Relaxed structures from a DFT study of Al(CH3)2 adsorbed on Al/Rh-terminated RhAl(110)

They can include metastable forms and reference structures, such as a clean host or a free molecule. Learned potentials proposed many of the starting structures, and made any amorphous part.

A slab (Al33C2H6Rh32), relaxed in rev-vdW-DF2 with the first 32 atoms held:
73
Lattice="10.3569 0 0 -3.4523 9.7646 0 0 0 25" pbc="T T F"
Rh 0.863 1.221 6
Al 3.452 1.221 6
Rh 6.042 1.221 6
Al 8.631 1.221 6
Al 0 3.662 6
Rh 2.589 3.662 6
Al 5.178 3.662 6
Rh 7.768 3.662 6
Rh -0.863 6.103 6
Al 1.726 6.103 6
Rh 4.315 6.103 6
Al 6.905 6.103 6
Al -1.726 8.544 6
Rh 0.863 8.544 6
Al 3.452 8.544 6
Rh 6.042 8.544 6
Al 0 0 8.114
Rh 2.589 0 8.114
Al 5.178 0 8.114
Rh 7.768 0 8.114
Rh -0.863 2.441 8.114
Al 1.726 2.441 8.114
Rh 4.315 2.441 8.114
Al 6.905 2.441 8.114
Al -1.726 4.882 8.114
Rh 0.863 4.882 8.114
Al 3.452 4.882 8.114
Rh 6.042 4.882 8.114
Rh -2.589 7.324 8.114
Al 0 7.324 8.114
Rh 2.589 7.324 8.114
Al 5.179 7.324 8.114
Rh 0.861 1.223 10.186
Al 3.452 1.22 10.243
Rh 6.044 1.218 10.186
Al 0.001 3.664 10.248
Rh 2.583 3.664 10.187
Al 5.175 3.664 10.244
Rh 7.771 3.66 10.186
Rh -0.859 6.098 10.187
Rh 4.311 6.108 10.187
Al 6.905 6.103 10.244
Al -1.723 8.541 10.244
Rh 0.869 8.541 10.187
Al 3.451 8.542 10.248
Rh 6.038 8.545 10.186
Al 8.631 1.221 10.262
Al 1.726 6.103 10.257
Rh 4.306 2.442 12.243
Rh 6.037 4.891 12.243
Rh -2.585 7.314 12.243
Rh -0.853 9.763 12.243
Rh 7.781 0.019 12.299
Rh 9.48 2.422 12.299
Rh 0.852 4.867 12.262
Rh 2.6 7.338 12.262
Al 6.884 2.456 12.425
Al 3.45 4.884 12.424
Al 0.002 7.322 12.424
Al -3.432 9.75 12.425
Al 5.198 0.013 12.47
Al 1.707 2.428 12.47
Al 8.625 4.859 12.471
Al 5.184 7.346 12.471
Al 8.63 1.218 14.499
H 6.477 2.706 15.113
H -3.032 9.481 15.11
C 9.984 0.288 15.619
C 7.278 2.146 15.622
H 0.127 1.04 16.254
H 6.787 1.395 16.266
H 7.802 2.859 16.283
H 6.006 9.349 16.289

A slab (Al33C2H6Rh32), relaxed in rev-vdW-DF2 with the first 32 atoms held:
73
Lattice="10.3569 0 0 -3.4523 9.7646 0 0 0 25" pbc="T T F"
Rh 0.863 1.221 6
Al 3.452 1.221 6
Rh 6.042 1.221 6
Al 8.631 1.221 6
Al 0 3.662 6
Rh 2.589 3.662 6
Al 5.178 3.662 6
Rh 7.768 3.662 6
Rh -0.863 6.103 6
Al 1.726 6.103 6
Rh 4.315 6.103 6
Al 6.905 6.103 6
Al -1.726 8.544 6
Rh 0.863 8.544 6
Al 3.452 8.544 6
Rh 6.042 8.544 6
Al 0 0 8.114
Rh 2.589 0 8.114
Al 5.178 0 8.114
Rh 7.768 0 8.114
Rh -0.863 2.441 8.114
Al 1.726 2.441 8.114
Rh 4.315 2.441 8.114
Al 6.905 2.441 8.114
Al -1.726 4.882 8.114
Rh 0.863 4.882 8.114
Al 3.452 4.882 8.114
Rh 6.042 4.882 8.114
Rh -2.589 7.324 8.114
Al 0 7.324 8.114
Rh 2.589 7.324 8.114
Al 5.179 7.324 8.114
Rh 0.862 1.223 10.184
Al 3.448 1.223 10.243
Rh 6.053 1.216 10.186
Al 8.639 1.233 10.239
Rh 2.582 3.668 10.18
Al 5.18 3.659 10.243
Rh 7.77 3.661 10.184
Rh -0.855 6.099 10.18
Rh 4.28 6.129 10.214
Al 6.908 6.1 10.243
Al -1.73 8.545 10.243
Rh 0.899 8.519 10.214
Rh 6.033 8.553 10.186
Al -0.005 3.654 10.253
Al 1.723 6.098 10.27
Al 3.449 8.54 10.282
Rh 4.305 2.452 12.246
Rh 6.044 4.868 12.244
Rh -2.576 7.317 12.246
Rh -0.878 9.763 12.244
Rh 9.478 2.419 12.262
Rh 0.855 4.871 12.254
Rh 4.302 9.746 12.307
Al 5.134 0.053 12.37
Al 1.716 2.425 12.439
Al 3.474 4.855 12.392
Al 8.619 4.868 12.439
Al -0.034 7.335 12.393
Al 5.242 7.301 12.372
Al 6.897 2.43 12.48
Rh 2.572 7.302 12.5
Al 6.895 9.754 12.48
Al 3.554 8.702 14.351
H 1.664 6.002 14.606
C 2.292 6.895 14.745
H 3.146 6.545 15.351
H 1.677 7.578 15.358
H 7.996 0.334 16.244
C 3.891 9.215 16.21
H 2.952 9.459 16.732
H 4.379 8.402 16.773

A slab (Al33C2H6Rh32), relaxed in rev-vdW-DF2 with the first 32 atoms held:
73
Lattice="10.3569 0 0 -3.4523 9.7646 0 0 0 25" pbc="T T F"
Rh 0.863 1.221 6
Al 3.452 1.221 6
Rh 6.042 1.221 6
Al 8.631 1.221 6
Al 0 3.662 6
Rh 2.589 3.662 6
Al 5.178 3.662 6
Rh 7.768 3.662 6
Rh -0.863 6.103 6
Al 1.726 6.103 6
Rh 4.315 6.103 6
Al 6.905 6.103 6
Al -1.726 8.544 6
Rh 0.863 8.544 6
Al 3.452 8.544 6
Rh 6.042 8.544 6
Al 0 0 8.114
Rh 2.589 0 8.114
Al 5.178 0 8.114
Rh 7.768 0 8.114
Rh -0.863 2.441 8.114
Al 1.726 2.441 8.114
Rh 4.315 2.441 8.114
Al 6.905 2.441 8.114
Al -1.726 4.882 8.114
Rh 0.863 4.882 8.114
Al 3.452 4.882 8.114
Rh 6.042 4.882 8.114
Rh -2.589 7.324 8.114
Al 0 7.324 8.114
Rh 2.589 7.324 8.114
Al 5.179 7.324 8.114
Rh 0.828 1.246 10.214
Al 3.456 1.218 10.243
Rh 6.05 1.216 10.18
Rh 7.804 3.637 10.214
Rh 2.58 3.671 10.186
Al 5.175 3.662 10.243
Rh -0.852 6.098 10.186
Al 1.735 6.115 10.239
Rh 4.314 6.105 10.184
Al 6.901 6.105 10.243
Al -1.724 8.541 10.243
Rh 0.865 8.543 10.184
Rh 6.035 8.55 10.18
Al 8.627 1.216 10.269
Al -0.003 3.657 10.281
Al 3.447 8.536 10.253
Rh 4.329 2.435 12.246
Rh 6.027 4.88 12.244
Rh 7.757 7.333 12.246
Rh -0.86 9.75 12.244
Rh 0.849 4.863 12.307
Rh 2.573 7.301 12.262
Rh 4.308 9.753 12.254
Al 1.79 2.417 12.371
Al 6.871 2.453 12.392
Al 8.587 4.935 12.371
Al 5.169 7.308 12.439
Al -3.43 9.736 12.392
Al 1.715 9.75 12.439
Rh 9.478 2.417 12.5
Al 3.443 4.871 12.48
Al -0.007 7.311 12.48
Al 0.109 3.811 14.35
H 8.556 1.119 14.604
C 9.186 2.009 14.742
H 8.572 2.697 15.35
H -0.32 1.66 15.352
C 0.471 4.301 16.211
H 1.091 5.208 16.246
H 1.007 3.496 16.739
H -0.46 4.496 16.767

A slab (Al33C2H6Rh32), relaxed in rev-vdW-DF2 with the first 32 atoms held:
73
Lattice="10.3569 0 0 -3.4523 9.7646 0 0 0 25" pbc="T T F"
Rh 0.863 1.221 6
Al 3.452 1.221 6
Rh 6.042 1.221 6
Al 8.631 1.221 6
Al 0 3.662 6
Rh 2.589 3.662 6
Al 5.178 3.662 6
Rh 7.768 3.662 6
Rh -0.863 6.103 6
Al 1.726 6.103 6
Rh 4.315 6.103 6
Al 6.905 6.103 6
Al -1.726 8.544 6
Rh 0.863 8.544 6
Al 3.452 8.544 6
Rh 6.042 8.544 6
Al 0 0 8.114
Rh 2.589 0 8.114
Al 5.178 0 8.114
Rh 7.768 0 8.114
Rh -0.863 2.441 8.114
Al 1.726 2.441 8.114
Rh 4.315 2.441 8.114
Al 6.905 2.441 8.114
Al -1.726 4.882 8.114
Rh 0.863 4.882 8.114
Al 3.452 4.882 8.114
Rh 6.042 4.882 8.114
Rh -2.589 7.324 8.114
Al 0 7.324 8.114
Rh 2.589 7.324 8.114
Al 5.179 7.324 8.114
Rh 0.86 1.222 10.186
Al 3.456 1.218 10.244
Rh 6.048 1.218 10.187
Al 8.629 1.219 10.248
Rh 2.587 3.665 10.186
Al 5.178 3.662 10.243
Rh 7.77 3.659 10.186
Rh -0.86 6.102 10.186
Al 1.728 6.105 10.248
Rh 4.309 6.106 10.187
Al 6.901 6.105 10.244
Al -1.726 8.544 10.244
Rh 0.868 8.539 10.187
Rh 6.037 8.549 10.187
Al 0 3.662 10.263
Al 3.452 8.544 10.257
Rh 4.325 2.44 12.243
Rh 6.032 4.884 12.242
Rh 7.763 7.332 12.243
Rh -0.859 9.756 12.243
Rh 7.778 0.015 12.262
Rh -0.849 2.461 12.3
Rh 0.85 4.864 12.299
Rh 2.579 7.309 12.262
Al 1.747 2.427 12.424
Al 8.61 4.897 12.425
Al 5.176 7.325 12.424
Al 1.728 9.763 12.424
Al 0.006 0.023 12.471
Al 6.924 2.455 12.471
Al 3.433 4.869 12.471
Al -0.006 7.301 12.47
Al 0.002 3.666 14.499
H 2.14 2.157 15.115
H 8.221 5.181 15.112
C 1.341 2.721 15.624
C -1.337 4.617 15.62
H 0.807 2.008 16.277
H 1.835 3.464 16.275
H 8.527 3.877 16.275
H -0.8 5.331 16.269

A slab (Al33C2H6Rh32), relaxed in rev-vdW-DF2 with the first 32 atoms held:
73
Lattice="10.3569 0 0 -3.4523 9.7646 0 0 0 25" pbc="T T F"
Rh 0.863 1.221 6
Al 3.452 1.221 6
Rh 6.042 1.221 6
Al 8.631 1.221 6
Al 0 3.662 6
Rh 2.589 3.662 6
Al 5.178 3.662 6
Rh 7.768 3.662 6
Rh -0.863 6.103 6
Al 1.726 6.103 6
Rh 4.315 6.103 6
Al 6.905 6.103 6
Al -1.726 8.544 6
Rh 0.863 8.544 6
Al 3.452 8.544 6
Rh 6.042 8.544 6
Al 0 0 8.114
Rh 2.589 0 8.114
Al 5.178 0 8.114
Rh 7.768 0 8.114
Rh -0.863 2.441 8.114
Al 1.726 2.441 8.114
Rh 4.315 2.441 8.114
Al 6.905 2.441 8.114
Al -1.726 4.882 8.114
Rh 0.863 4.882 8.114
Al 3.452 4.882 8.114
Rh 6.042 4.882 8.114
Rh -2.589 7.324 8.114
Al 0 7.324 8.114
Rh 2.589 7.324 8.114
Al 5.179 7.324 8.114
Rh 0.867 1.216 10.187
Rh 6.037 1.226 10.187
Al 8.631 1.221 10.244
Al 0.003 3.659 10.244
Rh 2.595 3.659 10.187
Al 5.177 3.66 10.248
Rh 7.764 3.663 10.186
Rh -0.865 6.106 10.186
Al 1.726 6.103 10.244
Rh 4.318 6.1 10.186
Al -1.725 8.546 10.248
Rh 0.857 8.547 10.187
Al 3.449 8.547 10.244
Rh 6.045 8.543 10.186
Al 3.452 1.221 10.257
Al 6.905 6.103 10.262
Rh 7.763 0.009 12.243
Rh -0.859 2.432 12.243
Rh 0.873 4.881 12.243
Rh 2.58 7.325 12.243
Rh 4.326 2.456 12.262
Rh 6.055 4.902 12.299
Rh 7.754 7.305 12.299
Rh -0.874 9.75 12.262
Al 5.176 0.002 12.424
Al 1.728 2.44 12.424
Al -1.706 4.868 12.425
Al 5.158 7.339 12.425
Al 6.911 2.465 12.471
Al 3.471 4.895 12.47
Al -0.019 7.311 12.471
Al 6.899 9.742 12.471
Al 6.906 6.105 14.499
H -1.312 4.592 15.113
H 4.77 7.618 15.116
C 8.246 5.157 15.621
C 5.569 7.053 15.623
H 7.71 4.444 16.273
H -1.618 5.899 16.273
H 5.074 6.311 16.275
H 6.104 7.765 16.276
